Relaxed surfaces of Pt13Au3Zr4 (P-3m1)

Miller indices refer to the conventional cell with roughly a = 5.7 Å, c = 23.2 Å. A slab's termination, or an adsorbate's site, needn't be the most stable one. Unless it was free, the lattice is the bulk crystal's, which may come from another functional.

A (0001) slab with OH added as an adsorbate (Au18HOPt78Zr24), relaxed in RPBE with the first 60 atoms held:
122
Lattice="0 9.9945 0 -8.6555 4.9972 0 0 0 36.2086" pbc="T T F"
Au -1.431 0.826 6.218
Au -2.885 3.344 6.218
Au -7.224 5.824 6.218
Au -4.317 5.824 6.218
Au -1.454 5.824 6.218
Au -5.77 8.342 6.218
Au 0 8.342 6.218
Au -7.202 10.821 6.218
Au -4.339 10.821 6.218
Pt -5.77 3.331 6.302
Pt 0 3.331 6.302
Pt -2.885 8.329 6.302
Zr 0 0 8.701
Pt -4.338 2.505 8.682
Pt -1.432 2.505 8.682
Pt -5.77 4.985 8.682
Zr -2.885 4.997 8.701
Pt 0 4.985 8.682
Pt -7.223 7.502 8.682
Pt -4.317 7.502 8.682
Pt -1.453 7.502 8.682
Zr -5.77 9.994 8.701
Pt -2.885 9.982 8.682
Pt -7.202 12.499 8.682
Zr -2.885 1.666 10.925
Zr -5.77 6.663 10.925
Zr 0 6.663 10.925
Pt 0 1.691 10.996
Pt -7.191 4.152 10.996
Pt -4.35 4.152 10.996
Pt -1.42 4.152 10.996
Pt -2.885 6.688 10.996
Pt -7.235 9.149 10.996
Pt -4.306 9.149 10.996
Pt -1.465 9.149 10.996
Pt -5.77 11.686 10.996
Zr 0 0 13.282
Zr -2.885 4.997 13.282
Zr -5.77 9.994 13.282
Pt -4.322 2.495 13.353
Pt -1.448 2.495 13.353
Pt -5.77 5.004 13.353
Pt 0 5.004 13.353
Pt -7.207 7.493 13.353
Pt -4.333 7.493 13.353
Pt -1.437 7.493 13.353
Pt -2.885 10.001 13.353
Pt -7.218 12.49 13.353
Pt -1.442 0.833 15.686
Zr -5.77 3.331 15.683
Pt -2.885 3.332 15.686
Zr 0 3.331 15.683
Pt -7.213 5.83 15.686
Pt -4.328 5.83 15.686
Pt -1.443 5.83 15.686
Pt -5.77 8.329 15.686
Zr -2.885 8.329 15.683
Pt 0 8.329 15.686
Pt -7.213 10.827 15.686
Pt -4.328 10.827 15.686
Zr -2.885 1.666 18.022
Pt 0.001 1.666 18.023
Pt -7.213 4.165 18.023
Pt -4.328 4.165 18.022
Pt -1.444 4.165 18.023
Zr -5.77 6.663 18.024
Pt -2.885 6.663 18.022
Zr 0 6.663 18.022
Pt -7.212 9.161 18.022
Pt -4.328 9.161 18.023
Pt -1.441 9.162 18.023
Pt -5.77 11.659 18.023
Pt -4.333 2.503 20.352
Pt -1.436 2.501 20.353
Zr -8.651 4.999 20.429
Pt -5.77 4.994 20.357
Zr -2.888 4.999 20.429
Pt -7.216 7.498 20.357
Pt -4.324 7.498 20.357
Pt -1.448 7.498 20.353
Pt -8.654 9.988 20.352
Zr -5.77 9.99 20.428
Pt -2.885 9.988 20.353
Pt -7.207 12.497 20.353
Pt -1.462 0.846 22.705
Pt -2.886 3.307 22.704
Pt -7.187 5.845 22.732
Pt -4.351 5.844 22.73
Pt -1.421 5.843 22.704
Pt -5.77 8.3 22.73
Pt -7.233 10.838 22.704
Pt -4.306 10.838 22.704
Pt -8.653 13.302 22.705
Zr -5.77 3.337 22.771
Zr -8.65 8.325 22.77
Zr -2.89 8.325 22.771
Pt -1.449 2.494 25.002
Zr -2.88 4.996 25.005
Pt -0.001 5.005 25
Pt -1.433 7.493 25
Zr -5.769 9.999 25.005
Pt -2.882 10.003 25.001
Zr -0.003 9.993 25.006
Pt -7.22 12.488 25.002
Pt -4.32 12.487 25.001
Pt -5.769 4.996 25.079
Pt -7.21 7.497 25.081
Pt -4.33 7.495 25.078
Pt -0.002 6.658 27.396
Pt -2.89 11.657 27.396
Au -0.04 1.648 27.48
Au -4.301 4.146 27.472
Au -1.456 4.169 27.498
Pt -5.801 6.648 27.513
Au -2.864 6.644 27.466
Au -7.218 9.191 27.476
Au -4.334 9.188 27.47
Au -1.439 9.163 27.496
Au -5.772 11.644 27.498
Au -7.25 14.136 27.476
O -5.686 6.672 29.528
H -6.538 6.338 29.861
